Relaxed structures: P63/mmc AuSn(0001) on Fm-3m CdF2(111)

3 cells of AuSn(0001) on 4 of CdF2(111), with [01-10] along [10-1]; the film is strained by +1.3% and +1.3% in the plane and −0.7% along its normal. The learned potential PET-MAD placed the film on the substrate, for up to three pairs of terminations. DFT then relaxed up to 6 Å on each side of the interface, with the rest of the substrate held and the rest of the film rigid, and the same atoms of each slab alone.

The interface (15 Au, 24 Cd, 48 F and 15 Sn atoms), relaxed in r2SCAN+rVV10:
102
Lattice="7.6063 0 0 -3.8031 6.5872 0 0 0 44.8" pbc="T T F"
F 0.002 0.004 6.604
F 3.805 0.004 6.604
F -1.9 3.297 6.604
F 1.903 3.297 6.604
Cd 1.905 1.1 7.382
Cd 5.708 1.1 7.382
Cd 0.004 4.394 7.382
Cd 3.807 4.394 7.382
F 0.002 2.197 8.178
F 3.805 2.197 8.178
F -1.899 5.491 8.178
F 1.904 5.491 8.178
F 1.903 1.099 9.721
F 5.706 1.099 9.721
F 0.001 4.393 9.721
F 3.804 4.393 9.721
Cd 0.001 2.196 10.484
Cd 3.804 2.196 10.484
Cd -1.901 5.489 10.484
Cd 1.902 5.489 10.484
F 0 0 11.267
F 3.803 0 11.267
F -1.902 3.293 11.267
F 1.901 3.293 11.267
F 0 2.196 12.806
F 3.803 2.196 12.806
F -1.902 5.489 12.806
F 1.902 5.489 12.806
Cd 0 0 13.582
Cd 3.803 0 13.582
Cd -1.902 3.294 13.582
Cd 1.902 3.294 13.582
F 1.902 1.098 14.358
F 5.705 1.098 14.358
F 0 4.391 14.358
F 3.803 4.391 14.358
F 0 0 15.911
F 3.803 0 15.911
F -1.902 3.294 15.911
F 1.902 3.294 15.911
Cd 1.902 1.098 16.687
Cd 5.705 1.098 16.687
Cd 0 4.391 16.687
Cd 3.803 4.391 16.687
F 0 2.196 17.464
F 3.803 2.196 17.464
F -1.902 5.489 17.464
F 1.902 5.489 17.464
F 1.899 1.088 19.003
F 5.704 1.108 19.048
F -0.019 4.393 19.047
F 3.82 4.392 19.044
Cd 1.901 5.49 19.722
Cd -0.007 2.199 19.793
Cd 3.805 2.207 19.793
Cd -1.899 5.477 19.806
F 1.898 3.236 20.548
F 0.063 0.029 20.588
F 3.742 0.048 20.59
F 5.699 3.28 20.699
F 1.895 5.459 21.92
F 0.037 2.228 22.236
F 3.757 2.254 22.26
F -1.887 5.468 22.291
Cd 1.856 3.355 22.845
Cd 3.797 6.547 22.848
Cd 3.843 0.037 22.851
Cd 5.705 3.225 23.078
F 5.765 0.796 23.722
F 1.893 1.087 23.886
F 3.238 4.654 24.043
F 0.518 4.819 24.08
Sn -1.83 3.221 25.876
Sn 1.939 5.323 25.917
Sn 1.979 0.983 26.116
Au 4.547 1.008 26.965
Au 0.678 3.168 27.017
Au 4.505 5.363 27.023
Sn 7.019 0.998 28.483
Sn 3.284 3.199 28.476
Sn -0.542 5.337 28.482
Au 4.516 0.985 29.819
Au 0.712 3.153 29.841
Au -3.07 5.369 29.843
Sn 1.979 0.964 31.228
Sn -1.824 3.16 31.228
Sn 1.979 5.356 31.228
Au 4.515 0.964 32.615
Au 0.712 3.16 32.615
Au -3.092 5.356 32.615
Sn -0.55 0.965 34.051
Sn 3.253 3.161 34.051
Sn -0.55 5.357 34.051
Au 4.522 0.969 35.387
Au 0.719 3.165 35.387
Au -3.084 5.361 35.387
Sn 1.973 0.958 37.027
Sn 5.776 3.154 37.027
Sn 1.973 5.35 37.027
Au 4.505 0.954 38.161
Au 0.702 3.15 38.161
Au 4.505 5.346 38.161

The strained slab of P63/mmc AuSn(0001) alone (15 Au and 15 Sn atoms), relaxed in r2SCAN+rVV10:
30
Lattice="7.6063 0 0 -3.8031 6.5872 0 0 0 25.6" pbc="T T F"
Sn 1.99 0.966 6.655
Sn -1.813 3.162 6.655
Sn 1.991 5.358 6.655
Au 4.526 0.966 7.796
Au 0.723 3.162 7.796
Au -3.08 5.358 7.796
Sn -0.541 0.973 9.194
Sn 3.262 3.169 9.194
Sn -0.541 5.364 9.194
Au 4.527 0.969 10.635
Au 0.723 3.164 10.635
Au -3.08 5.36 10.635
Sn 1.986 0.96 12.016
Sn -1.817 3.156 12.016
Sn 1.986 5.352 12.016
Au 4.522 0.96 13.403
Au 0.718 3.156 13.403
Au -3.085 5.352 13.403
Sn -0.544 0.962 14.839
Sn 3.26 3.157 14.839
Sn -0.544 5.353 14.839
Au 4.529 0.966 16.175
Au 0.726 3.161 16.175
Au -3.077 5.357 16.175
Sn 1.979 0.955 17.814
Sn 5.783 3.15 17.814
Sn 1.979 5.346 17.814
Au 4.512 0.95 18.949
Au 0.708 3.146 18.949
Au 4.512 5.342 18.949

The interface (15 Au, 24 Cd, 48 F and 15 Sn atoms), relaxed in r2SCAN+rVV10:
102
Lattice="7.6063 0 0 -3.8031 6.5872 0 0 0 44.8" pbc="T T F"
F 0.002 0.004 6.748
F 3.805 0.004 6.748
F -1.9 3.297 6.748
F 1.903 3.297 6.748
Cd 1.905 1.1 7.527
Cd 5.708 1.1 7.527
Cd 0.004 4.394 7.527
Cd 3.807 4.394 7.527
F 0.002 2.197 8.322
F 3.805 2.197 8.322
F -1.899 5.491 8.322
F 1.904 5.491 8.322
F 1.903 1.099 9.866
F 5.706 1.099 9.866
F 0.001 4.393 9.866
F 3.804 4.393 9.866
Cd 0.001 2.196 10.629
Cd 3.804 2.196 10.629
Cd -1.901 5.489 10.629
Cd 1.902 5.489 10.629
F 0 0 11.411
F 3.803 0 11.411
F -1.902 3.293 11.411
F 1.901 3.293 11.411
F 0 2.196 12.95
F 3.803 2.196 12.95
F -1.902 5.489 12.95
F 1.902 5.489 12.95
Cd 0 0 13.726
Cd 3.803 0 13.726
Cd -1.902 3.294 13.726
Cd 1.902 3.294 13.726
F 1.902 1.098 14.503
F 5.705 1.098 14.503
F 0 4.391 14.503
F 3.803 4.391 14.503
F 0 0 16.055
F 3.803 0 16.055
F -1.902 3.294 16.055
F 1.902 3.294 16.055
Cd 1.902 1.098 16.832
Cd 5.705 1.098 16.832
Cd 0 4.391 16.832
Cd 3.803 4.391 16.832
F 0 2.196 17.608
F 3.803 2.196 17.608
F -1.902 5.489 17.608
F 1.902 5.489 17.608
F 1.913 1.099 19.154
F 5.701 1.105 19.153
F 0.001 4.392 19.163
F 3.799 4.383 19.153
Cd -0.006 2.198 19.923
Cd 3.805 2.196 19.947
Cd -1.895 5.495 19.924
Cd 1.905 5.482 19.925
F 0.001 0.001 20.664
F 3.828 0.014 20.723
F 1.904 3.269 20.724
F 5.685 3.305 20.722
F -0.04 2.181 22.225
F -1.892 5.534 22.224
F 1.939 5.462 22.229
F 3.807 2.198 22.325
Cd 0.004 0.001 22.98
Cd -1.891 3.318 23.044
Cd 1.878 3.288 23.046
Cd 0.021 6.571 23.046
F 0.001 4.393 23.732
F 5.728 0.994 23.837
F 1.802 1.138 23.832
F 3.895 4.461 23.83
Au -1.238 2.315 25.796
Au 2.462 4.301 25.8
Au -1.113 6.551 25.803
Sn 3.855 2.188 27.016
Sn 0.033 4.388 26.994
Sn -3.765 6.572 27.01
Au 6.379 2.106 28.521
Au 2.617 4.379 28.518
Au -1.285 6.567 28.523
Sn 1.31 2.175 29.795
Sn -2.491 4.351 29.8
Sn 1.297 6.545 29.785
Au -1.231 2.158 31.269
Au 2.572 4.354 31.269
Au -1.231 6.55 31.269
Sn 3.84 2.158 32.656
Sn 0.037 4.354 32.656
Sn -3.766 6.55 32.656
Au -1.233 2.156 34.051
Au 2.57 4.352 34.051
Au -1.233 6.548 34.051
Sn 1.306 2.155 35.462
Sn -2.497 4.351 35.462
Sn 1.306 6.547 35.462
Au -1.229 2.156 36.902
Au 2.574 4.352 36.902
Au -1.229 6.548 36.902
Sn 3.841 2.155 38.02
Sn 0.038 4.351 38.02
Sn -3.765 6.546 38.02

The strained slab of P63/mmc AuSn(0001) alone (15 Au and 15 Sn atoms), relaxed in r2SCAN+rVV10:
30
Lattice="7.6063 0 0 -3.8031 6.5872 0 0 0 25.6" pbc="T T F"
Au -0.342 0.739 7.338
Au 4.747 2.221 7.301
Au -0.328 3.686 7.383
Sn 2.064 2.161 7.599
Sn 0.978 6.022 7.641
Sn -2.848 4.982 7.704
Au 2.582 0.026 9.395
Au 2.506 4.302 9.384
Au -1.215 2.172 9.556
Sn -2.522 4.427 10.832
Sn 1.295 6.526 10.821
Sn 1.355 2.171 10.851
Au -1.21 2.174 12.21
Au 2.593 4.37 12.21
Au -1.21 6.566 12.21
Sn 3.861 2.174 13.597
Sn 0.058 4.37 13.597
Sn -3.745 6.566 13.597
Au -1.212 2.172 14.992
Au 2.591 4.368 14.992
Au -1.212 6.564 14.992
Sn 1.327 2.172 16.403
Sn -2.476 4.367 16.403
Sn 1.327 6.563 16.403
Au -1.208 2.172 17.843
Au 2.595 4.368 17.843
Au -1.208 6.564 17.843
Sn 3.862 2.171 18.962
Sn 0.059 4.367 18.962
Sn -3.744 6.562 18.962
